Relaxed structures: Pm-3m LaCd(110) on Im-3m Ta(110)

3 cells of LaCd(110) on 8 of Ta(110), with [1-11] along [001]; the film is strained by −2.6% and −2.6% in the plane and +2.8% along its normal. The learned potential PET-MAD placed the film on the substrate, for up to three pairs of terminations. DFT then relaxed up to 6 Å on each side of the interface, with the rest of the substrate held and the rest of the film rigid, and the same atoms of each slab alone.

The interface (15 Cd, 15 La and 40 Ta atoms), relaxed in r2SCAN+rVV10:
70
Lattice="3.8036 5.3791 0 -7.6072 5.3791 0 0 0 38.4" pbc="T T F"
Ta -0.95 2.687 7.585
Ta -4.754 5.377 7.585
Ta -1.901 5.377 7.585
Ta 0.952 5.377 7.585
Ta -5.705 8.066 7.585
Ta -2.852 8.066 7.585
Ta 0.001 8.066 7.585
Ta -3.803 10.756 7.585
Ta -1.902 1.344 9.79
Ta 0.951 1.344 9.79
Ta -5.705 4.034 9.79
Ta -2.852 4.034 9.79
Ta 0 4.034 9.79
Ta 2.853 4.034 9.79
Ta -3.803 6.723 9.79
Ta -0.951 6.723 9.79
Ta 0 0 12.155
Ta -3.804 2.69 12.155
Ta -0.951 2.69 12.155
Ta 1.902 2.69 12.155
Ta -4.755 5.379 12.155
Ta -1.902 5.379 12.155
Ta 0.951 5.379 12.155
Ta -2.853 8.069 12.155
Ta 0.951 1.345 14.447
Ta 2.853 4.034 14.447
Ta -0.951 6.724 14.445
Ta -1.891 1.343 14.489
Ta -5.708 4.043 14.452
Ta -2.853 4.035 14.482
Ta 0.002 4.026 14.452
Ta -3.815 6.726 14.49
Ta -0.006 0.042 16.683
Ta 0.917 5.327 16.722
Ta -1.864 5.428 16.711
Ta -5.7 8.028 16.683
Ta -0.039 8.02 16.711
Ta -2.82 8.121 16.723
Ta -0.939 2.748 16.771
Ta -4.767 5.32 16.773
Cd 2.196 6.473 19.144
Cd -4.113 6.977 19.146
Cd -2.858 4.035 19.206
La 0.793 3.403 19.565
La -6.517 4.667 19.564
La -0.96 6.726 19.636
La -2.212 2.285 22.212
La -3.576 5.754 22.217
La 2.819 4.029 22.252
Cd 0.913 1.345 22.422
Cd -0.354 4.961 22.498
Cd -1.631 8.453 22.505
La 0.295 3.133 25.16
Cd -2.874 4.03 25.16
La -6.044 4.926 25.16
Cd 2.197 5.823 25.16
La -0.972 6.719 25.16
Cd -4.142 7.616 25.16
La -2.246 2.231 27.867
La 2.826 4.024 27.867
La -3.514 5.817 27.867
Cd 0.925 1.34 28.186
Cd -0.343 4.926 28.186
Cd -1.611 8.513 28.186
Cd -2.874 4.031 30.574
Cd 2.197 5.824 30.574
Cd -4.142 7.617 30.574
La 0.293 3.135 30.894
La -6.046 4.927 30.894
La -0.975 6.721 30.894

The strained slab of Pm-3m LaCd(110) alone (15 Cd and 15 La atoms), relaxed in r2SCAN+rVV10:
30
Lattice="3.8036 5.3791 0 -7.6072 5.3791 0 0 0 25.6" pbc="T T F"
La 0.308 3.135 7.067
La -6.032 4.928 7.067
La -0.96 6.721 7.067
Cd -2.86 4.031 7.409
Cd 2.212 5.824 7.409
Cd -4.128 7.617 7.409
Cd 0.934 1.339 9.771
Cd -0.334 4.925 9.771
Cd -1.602 8.512 9.771
La -2.234 2.231 10.11
La 2.837 4.024 10.11
La -3.502 5.817 10.11
La 0.307 3.134 12.799
Cd -2.863 4.03 12.799
La -6.033 4.926 12.799
Cd 2.208 5.823 12.799
La -0.961 6.72 12.799
Cd -4.131 7.616 12.799
La -2.235 2.231 15.505
La 2.837 4.024 15.505
La -3.503 5.817 15.505
Cd 0.936 1.341 15.825
Cd -0.332 4.927 15.825
Cd -1.6 8.513 15.825
Cd -2.863 4.031 18.213
Cd 2.209 5.824 18.213
Cd -4.131 7.617 18.213
La 0.304 3.135 18.533
La -6.035 4.928 18.533
La -0.964 6.721 18.533
